Relaxed structures: Pnma Sr2Ge(100) on P63/mmc MoTe2(0001)

2 cells of Sr2Ge(100) on 9 of MoTe2(0001), with [010] along [11-20]; the film is strained by +3.5% and −3.7% in the plane and +0.4% along its normal. The learned potential PET-MAD placed the film on the substrate, for up to three pairs of terminations. DFT then relaxed up to 6 Å on each side of the interface, with the rest of the substrate held and the rest of the film rigid, and the same atoms of each slab alone.

The interface (24 Ge, 36 Mo, 48 Sr and 72 Te atoms), relaxed in r2SCAN+rVV10:
180
Lattice="10.6375 0 0 -5.3187 9.2123 0 0 0 64.8" pbc="T T F"
Te 1.768 1.024 6.817
Te 5.314 1.024 6.817
Te 8.86 1.024 6.817
Te -0.005 4.094 6.817
Te 3.541 4.094 6.817
Te 7.087 4.094 6.817
Te -1.778 7.165 6.817
Te 1.768 7.165 6.817
Te 5.314 7.165 6.817
Mo -0.007 2.048 8.607
Mo 3.539 2.048 8.607
Mo 7.085 2.048 8.607
Mo -1.78 5.119 8.607
Mo 1.766 5.119 8.607
Mo 5.312 5.119 8.607
Mo -3.553 8.19 8.607
Mo -0.007 8.19 8.607
Mo 3.539 8.19 8.607
Te 1.767 1.024 10.401
Te 5.313 1.024 10.401
Te 8.859 1.024 10.401
Te -0.006 4.094 10.401
Te 3.54 4.094 10.401
Te 7.086 4.094 10.401
Te -1.779 7.165 10.401
Te 1.767 7.165 10.401
Te 5.313 7.165 10.401
Te 0 2.047 13.879
Te 3.546 2.047 13.879
Te 7.092 2.047 13.879
Te -1.773 5.118 13.879
Te 1.773 5.118 13.879
Te 5.319 5.118 13.879
Te -3.546 8.189 13.879
Te 0 8.189 13.879
Te 3.546 8.189 13.879
Mo 1.773 1.024 15.674
Mo 5.319 1.024 15.674
Mo 8.865 1.024 15.674
Mo 0 4.094 15.674
Mo 3.546 4.094 15.674
Mo 7.092 4.094 15.674
Mo -1.773 7.165 15.674
Mo 1.773 7.165 15.674
Mo 5.319 7.165 15.674
Te 0 2.047 17.469
Te 3.546 2.047 17.469
Te 7.092 2.047 17.469
Te -1.773 5.118 17.469
Te 1.773 5.118 17.469
Te 5.319 5.118 17.469
Te -3.546 8.189 17.469
Te 0 8.189 17.469
Te 3.546 8.189 17.469
Te 1.773 1.024 20.998
Te 5.319 1.024 20.998
Te 8.865 1.024 20.998
Te 0 4.094 20.998
Te 3.546 4.094 20.998
Te 7.092 4.094 20.998
Te -1.773 7.165 20.998
Te 1.773 7.165 20.998
Te 5.319 7.165 20.998
Mo 0 2.047 22.794
Mo 3.546 2.047 22.794
Mo 7.092 2.047 22.794
Mo -1.773 5.118 22.794
Mo 1.773 5.118 22.794
Mo 5.319 5.118 22.794
Mo -3.546 8.189 22.794
Mo 0 8.189 22.794
Mo 3.546 8.189 22.794
Te 1.773 1.024 24.589
Te 5.319 1.024 24.589
Te 8.865 1.024 24.589
Te 0 4.094 24.589
Te 3.546 4.094 24.589
Te 7.092 4.094 24.589
Te -1.773 7.165 24.589
Te 1.773 7.165 24.589
Te 5.319 7.165 24.589
Te -0.002 2.065 28.046
Te 3.562 2.065 28.05
Te -1.767 5.116 28.029
Te 5.327 5.115 28.026
Te 7.097 2.038 28.121
Te -3.54 8.202 28.12
Te 0.014 8.185 28.068
Te 3.544 8.186 28.069
Te 1.78 5.114 28.154
Mo 7.098 4.161 29.845
Mo 5.268 1 29.882
Mo 8.931 1.005 29.881
Mo 1.778 1.128 29.863
Mo -0.08 4.069 29.885
Mo 3.643 4.073 29.884
Mo -1.713 7.11 29.863
Mo 5.272 7.109 29.861
Mo 1.778 7.22 29.904
Te -3.541 8.224 31.538
Te 7.098 2.047 31.589
Te 1.78 5.078 31.619
Te 0.006 2.059 31.714
Te 3.555 2.058 31.711
Te -1.794 5.113 31.715
Te 5.354 5.113 31.718
Te -0.024 8.197 31.704
Te 3.583 8.199 31.7
Sr 1.796 7.034 34.381
Sr -3.519 6.899 34.495
Sr 1.801 3.06 34.708
Sr 7.124 3.069 34.805
Ge -0.843 5.116 35.803
Ge 4.442 5.117 35.801
Ge 1.801 0.399 36.277
Ge 7.118 0.419 36.301
Sr -0.854 8.141 36.835
Sr 4.457 8.142 36.833
Sr -0.84 2.522 37.73
Sr 4.447 2.521 37.728
Sr 1.805 5.71 38.094
Sr 7.122 5.728 38.151
Sr 1.802 0.311 39.381
Sr 7.121 0.312 39.386
Ge -0.856 7.899 40.044
Ge 4.463 7.899 40.044
Ge 1.805 3.295 40.173
Ge 7.124 3.295 40.173
Sr -0.851 4.902 40.89
Sr 4.468 4.902 40.89
Sr 4.456 1.208 42
Sr 9.775 1.208 42
Sr -3.508 7.112 42.289
Sr 1.811 7.112 42.289
Sr 1.798 3.417 43.398
Sr 7.117 3.417 43.398
Ge -0.853 5.03 44.113
Ge 4.466 5.03 44.113
Ge 1.805 0.422 44.247
Ge 7.123 0.422 44.247
Sr -0.861 8.027 44.964
Sr 4.458 8.027 44.964
Sr -0.85 2.509 46.072
Sr 4.469 2.509 46.072
Sr 1.799 5.811 46.36
Sr 7.117 5.811 46.36
Sr 1.81 0.296 47.471
Sr 7.128 0.296 47.471
Ge -0.856 7.899 48.19
Ge 4.463 7.899 48.19
Ge 1.805 3.295 48.319
Ge 7.124 3.295 48.319
Sr -0.851 4.902 49.036
Sr 4.468 4.902 49.036
Sr 4.456 1.208 50.146
Sr 9.775 1.208 50.146
Sr -3.508 7.112 50.435
Sr 1.811 7.112 50.435
Sr 1.798 3.417 51.544
Sr 7.117 3.417 51.544
Ge -0.853 5.03 52.258
Ge 4.466 5.03 52.258
Ge 1.805 0.422 52.393
Ge 7.123 0.422 52.393
Sr -0.853 8.026 53.03
Sr 4.466 8.026 53.03
Sr -0.859 2.526 54.231
Sr 4.46 2.526 54.231
Sr 1.812 5.807 54.599
Sr 7.13 5.807 54.599
Sr 1.8 0.193 55.598
Sr 7.119 0.193 55.598
Ge -0.863 7.971 56.151
Ge 4.455 7.971 56.151
Ge 1.807 3.24 56.764
Ge 7.126 3.24 56.764
Sr -0.854 5.262 57.447
Sr 4.465 5.262 57.447
Sr 4.463 1.388 57.957
Sr 9.782 1.388 57.957

The strained slab of Pnma Sr2Ge(100) alone (24 Ge and 48 Sr atoms), relaxed in r2SCAN+rVV10:
72
Lattice="10.6375 0 0 -5.3187 9.2123 0 0 0 38.4" pbc="T T F"
Sr -3.517 6.938 7.453
Sr 1.801 6.937 7.453
Sr 1.798 3.068 7.926
Sr 7.118 3.067 7.933
Ge -0.862 5.099 8.663
Ge 4.457 5.1 8.665
Ge 7.122 0.346 9.246
Ge 1.804 0.351 9.248
Sr -0.857 8.135 9.803
Sr 4.463 8.138 9.802
Sr 4.454 2.549 10.767
Sr -0.854 2.551 10.768
Sr 1.805 5.811 11.18
Sr 7.12 5.806 11.178
Sr 1.8 0.326 12.36
Sr 7.118 0.329 12.357
Ge -0.858 7.914 13.023
Ge 4.461 7.914 13.023
Ge 1.803 3.309 13.152
Ge 7.122 3.309 13.152
Sr -0.853 4.916 13.869
Sr 4.466 4.916 13.869
Sr 4.454 1.222 14.979
Sr 9.773 1.222 14.979
Sr -3.51 7.126 15.268
Sr 1.808 7.126 15.268
Sr 1.796 3.431 16.377
Sr 7.114 3.431 16.377
Ge -0.856 5.044 17.092
Ge 4.463 5.044 17.092
Ge 1.802 0.437 17.226
Ge 7.121 0.437 17.226
Sr -0.863 8.041 17.943
Sr 4.455 8.041 17.943
Sr -0.852 2.523 19.051
Sr 4.467 2.523 19.051
Sr 1.796 5.825 19.339
Sr 7.115 5.825 19.339
Sr 1.807 0.31 20.45
Sr 7.126 0.31 20.45
Ge -0.858 7.914 21.169
Ge 4.461 7.914 21.169
Ge 1.803 3.309 21.298
Ge 7.122 3.309 21.298
Sr -0.853 4.916 22.015
Sr 4.466 4.916 22.015
Sr 4.454 1.222 23.125
Sr 9.773 1.222 23.125
Sr -3.51 7.126 23.414
Sr 1.808 7.126 23.414
Sr 1.796 3.431 24.523
Sr 7.114 3.431 24.523
Ge -0.856 5.044 25.237
Ge 4.463 5.044 25.237
Ge 1.802 0.437 25.372
Ge 7.121 0.437 25.372
Sr -0.855 8.04 26.009
Sr 4.463 8.04 26.009
Sr -0.861 2.54 27.21
Sr 4.457 2.54 27.21
Sr 1.809 5.822 27.578
Sr 7.128 5.822 27.578
Sr 1.797 0.207 28.577
Sr 7.116 0.207 28.577
Ge -0.866 7.985 29.13
Ge 4.453 7.985 29.13
Ge 1.805 3.255 29.743
Ge 7.124 3.255 29.743
Sr -0.857 5.277 30.426
Sr 4.462 5.277 30.426
Sr 4.461 1.402 30.936
Sr 9.78 1.402 30.936
